Relaxed structures: Fm-3m CaS(100) on R-3m RbLuO2(0001)

6 cells of CaS(100) on 10 of RbLuO2(0001), with [03-1] along [5-1-40]; the film is strained by +2.6% and −1.3% in the plane and +0.1% along its normal. The learned potential PET-MAD placed the film on the substrate, for up to three pairs of terminations. DFT then relaxed up to 6 Å on each side of the interface, with the rest of the substrate held and the rest of the film rigid, and the same atoms of each slab alone.

The interface (42 Ca, 30 Lu, 60 O, 30 Rb and 42 S atoms), relaxed in r2SCAN+rVV10:
204
Lattice="-1.6832 -8.7463 0 10.0993 -5.8308 0 0 0 53.76" pbc="T T F"
Rb 1.591 -8.802 7.144
Rb 8.324 -8.802 7.144
Rb -0.092 -5.886 7.144
Rb 6.641 -5.886 7.144
Rb 4.957 -2.971 7.144
O 3.313 -9.748 9.024
O 1.63 -6.832 9.024
O 8.363 -6.832 9.024
O -0.054 -3.917 9.024
O 6.679 -3.917 9.024
O 8.452 -12.611 9.104
O 0.036 -9.696 9.104
O 6.769 -9.696 9.104
O 5.085 -6.78 9.104
O 3.402 -3.865 9.104
Lu 6.741 -13.599 10.103
Lu 5.058 -10.683 10.103
Lu 3.375 -7.768 10.103
Lu 1.692 -4.853 10.103
Lu 0.008 -1.937 10.103
Lu 8.401 -10.697 10.208
Lu -0.015 -7.782 10.208
Lu 6.717 -7.782 10.208
Lu 5.034 -4.866 10.208
Lu 3.351 -1.951 10.208
O 3.382 -11.652 11.332
O 6.707 -11.677 11.296
O 5.023 -8.761 11.296
O 1.698 -8.737 11.332
O 8.431 -8.737 11.332
O 0.015 -5.821 11.332
O 3.34 -5.846 11.296
O 6.748 -5.821 11.332
O 10.073 -5.846 11.296
O 1.657 -2.93 11.296
Rb 8.416 -12.633 13.381
Rb 3.366 -9.718 13.381
Rb 6.733 -9.718 13.381
Rb 1.683 -6.803 13.381
Rb 5.05 -6.803 13.381
Rb 8.416 -6.803 13.381
Rb 0 -3.887 13.381
Rb 3.366 -3.887 13.381
Rb 6.733 -3.887 13.381
Rb 1.683 -0.972 13.381
O 5.05 -10.69 15.493
O 8.416 -10.69 15.493
O 0 -7.774 15.493
O 3.366 -7.774 15.493
O 6.733 -7.774 15.493
O 1.683 -4.859 15.493
O 5.05 -4.859 15.493
O 8.416 -4.859 15.493
O 0 -1.944 15.493
O 3.366 -1.944 15.493
Lu 6.733 -11.662 16.604
Lu 1.683 -8.746 16.604
Lu 5.05 -8.746 16.604
Lu 8.416 -8.746 16.604
Lu 0 -5.831 16.604
Lu 3.366 -5.831 16.604
Lu 6.733 -5.831 16.604
Lu 1.683 -2.915 16.604
Lu 5.05 -2.915 16.604
Lu 0 0 16.604
O 8.416 -12.633 17.715
O 3.366 -9.718 17.715
O 6.733 -9.718 17.715
O 1.683 -6.803 17.715
O 5.05 -6.803 17.715
O 8.416 -6.803 17.715
O 0 -3.887 17.715
O 3.366 -3.887 17.715
O 6.733 -3.887 17.715
O 1.683 -0.972 17.715
Rb 5.05 -10.69 19.826
Rb 8.416 -10.69 19.826
Rb 0 -7.774 19.826
Rb 3.366 -7.774 19.826
Rb 6.733 -7.774 19.826
Rb 1.683 -4.859 19.826
Rb 5.05 -4.859 19.826
Rb 8.416 -4.859 19.826
Rb 0 -1.944 19.826
Rb 3.366 -1.944 19.826
O 1.661 -8.758 21.913
O 8.393 -8.759 21.91
O -0.022 -5.844 21.913
O 6.708 -5.843 21.909
O 5.026 -2.928 21.912
O 6.761 -11.644 21.956
O -1.653 -8.727 21.957
O 5.076 -8.729 21.955
O 3.394 -5.815 21.957
O 1.713 -2.898 21.958
Lu 5.062 -12.627 22.986
Lu 3.378 -9.711 22.984
Lu 1.694 -6.795 22.986
Lu 8.427 -6.795 22.988
Lu 0.01 -3.879 22.987
Lu 8.399 -12.641 23.112
Lu 6.719 -9.725 23.11
Lu 5.035 -6.812 23.104
Lu 3.352 -3.895 23.11
Lu 1.667 -0.98 23.11
O 5.008 -10.713 24.089
O 3.326 -7.799 24.095
O 1.642 -4.883 24.093
O 8.371 -4.882 24.088
O -0.041 -1.966 24.086
O 1.74 -10.659 24.186
O 8.47 -10.655 24.182
O 0.055 -7.742 24.185
O 6.786 -7.742 24.179
O 5.103 -4.827 24.181
Rb 3.475 -11.585 25.992
Rb 1.794 -8.684 25.99
Rb 8.524 -8.686 25.996
Rb 0.108 -5.781 25.991
Rb 6.797 -5.778 25.988
S 7.659 -13.091 29.524
S 2.613 -10.172 29.465
S 6.553 -9.189 29.503
S 1.477 -6.304 29.477
S 5.43 -5.297 29.482
S 0.348 -2.416 29.505
Ca 5.165 -11.619 29.614
Ca 9.049 -10.668 29.649
Ca 0.058 -8.73 29.607
Ca 4.031 -7.737 29.569
Ca 2.877 -3.863 29.564
Ca 7.953 -6.767 29.652
Ca 2.609 -10.177 32.344
S 2.889 -3.862 32.349
Ca 7.659 -13.094 32.372
S 5.133 -11.63 32.371
S 9.063 -10.666 32.386
Ca 6.532 -9.2 32.364
S 0.086 -8.724 32.368
S 4.012 -7.745 32.351
S 7.938 -6.774 32.388
Ca 1.493 -6.296 32.35
Ca 5.408 -5.311 32.352
Ca 0.37 -2.409 32.364
S 7.654 -13.1 35.196
Ca 5.13 -11.643 35.196
Ca 9.057 -10.671 35.196
S 2.605 -10.185 35.196
S 6.532 -9.213 35.196
Ca 0.08 -8.727 35.196
Ca 4.007 -7.755 35.196
Ca 7.935 -6.784 35.196
S 1.482 -6.298 35.196
S 5.41 -5.326 35.196
Ca 2.885 -3.868 35.196
S 0.36 -2.41 35.196
Ca 7.654 -13.1 38.039
S 5.13 -11.643 38.039
S 9.057 -10.671 38.039
Ca 2.605 -10.185 38.039
Ca 6.532 -9.213 38.039
S 0.08 -8.727 38.039
S 4.007 -7.755 38.039
S 7.935 -6.784 38.039
Ca 1.482 -6.298 38.039
Ca 5.41 -5.326 38.039
S 2.885 -3.868 38.039
Ca 0.36 -2.41 38.039
S 7.654 -13.1 40.883
Ca 5.13 -11.643 40.883
Ca 9.057 -10.671 40.883
S 2.605 -10.185 40.883
S 6.532 -9.213 40.883
Ca 0.08 -8.727 40.883
Ca 4.007 -7.755 40.883
Ca 7.935 -6.784 40.883
S 1.482 -6.298 40.883
S 5.41 -5.326 40.883
Ca 2.885 -3.868 40.883
S 0.36 -2.41 40.883
Ca 7.658 -13.103 43.735
S 5.13 -11.644 43.701
S 9.057 -10.672 43.701
Ca 2.608 -10.188 43.735
Ca 6.536 -9.216 43.735
S 0.08 -8.728 43.701
S 4.008 -7.756 43.701
S 7.935 -6.785 43.701
Ca 1.486 -6.301 43.735
Ca 5.414 -5.329 43.735
S 2.885 -3.869 43.701
Ca 0.364 -2.413 43.735
Ca 5.134 -11.647 46.487
Ca 9.062 -10.675 46.487
Ca 0.085 -8.732 46.487
Ca 4.012 -7.76 46.487
Ca 7.94 -6.788 46.487
Ca 2.89 -3.873 46.487
S 7.659 -13.104 46.57
S 2.609 -10.188 46.57
S 6.536 -9.216 46.57
S 1.487 -6.301 46.57
S 5.414 -5.329 46.57
S 0.365 -2.414 46.57

The strained slab of Fm-3m CaS(100) alone (42 Ca and 42 S atoms), relaxed in r2SCAN+rVV10:
84
Lattice="-1.6832 -8.7463 0 10.0993 -5.8308 0 0 0 30.24" pbc="T T F"
S 7.673 -13.077 6.59
S 2.623 -10.162 6.589
S 6.553 -9.191 6.59
S 1.502 -6.275 6.59
S 5.429 -5.302 6.589
S 0.379 -2.387 6.589
Ca 5.149 -11.62 6.674
Ca 9.075 -10.648 6.674
Ca 0.099 -8.704 6.673
Ca 4.026 -7.732 6.675
Ca 7.955 -6.761 6.675
Ca 2.906 -3.846 6.674
Ca 7.673 -13.077 9.425
Ca 2.624 -10.161 9.424
Ca 6.55 -9.189 9.425
Ca 1.5 -6.274 9.424
Ca 5.427 -5.301 9.424
Ca 0.379 -2.387 9.424
S 5.145 -11.616 9.457
S 9.075 -10.646 9.457
S 0.095 -8.7 9.456
S 4.025 -7.73 9.458
S 7.951 -6.758 9.457
S 2.902 -3.842 9.457
S 7.671 -13.072 12.277
Ca 5.146 -11.615 12.277
Ca 9.073 -10.643 12.277
S 2.621 -10.157 12.277
S 6.549 -9.185 12.277
Ca 0.096 -8.699 12.277
Ca 4.024 -7.727 12.277
Ca 7.951 -6.756 12.277
S 1.499 -6.27 12.277
S 5.426 -5.298 12.277
Ca 2.902 -3.84 12.277
S 0.377 -2.382 12.277
Ca 7.671 -13.072 15.12
S 5.146 -11.615 15.12
S 9.073 -10.643 15.12
Ca 2.621 -10.157 15.12
Ca 6.549 -9.185 15.12
S 0.096 -8.699 15.12
S 4.024 -7.727 15.12
S 7.951 -6.756 15.12
Ca 1.499 -6.27 15.12
Ca 5.426 -5.298 15.12
S 2.902 -3.84 15.12
Ca 0.377 -2.382 15.12
S 7.671 -13.072 17.964
Ca 5.146 -11.615 17.964
Ca 9.073 -10.643 17.964
S 2.621 -10.157 17.964
S 6.549 -9.185 17.964
Ca 0.096 -8.699 17.964
Ca 4.024 -7.727 17.964
Ca 7.951 -6.756 17.964
S 1.499 -6.27 17.964
S 5.426 -5.298 17.964
Ca 2.902 -3.84 17.964
S 0.377 -2.382 17.964
Ca 7.674 -13.076 20.817
S 5.146 -11.616 20.782
S 9.074 -10.644 20.782
Ca 2.625 -10.16 20.817
Ca 6.552 -9.188 20.817
S 0.097 -8.7 20.782
S 4.024 -7.729 20.782
S 7.952 -6.757 20.782
Ca 1.503 -6.273 20.817
Ca 5.43 -5.301 20.817
S 2.902 -3.841 20.782
Ca 0.38 -2.386 20.817
Ca 5.151 -11.619 23.568
Ca 9.078 -10.647 23.568
Ca 0.101 -8.704 23.568
Ca 4.029 -7.732 23.568
Ca 7.956 -6.76 23.568
Ca 2.907 -3.845 23.568
S 7.675 -13.076 23.651
S 2.625 -10.16 23.651
S 6.553 -9.188 23.651
S 1.503 -6.273 23.651
S 5.431 -5.301 23.651
S 0.381 -2.386 23.651
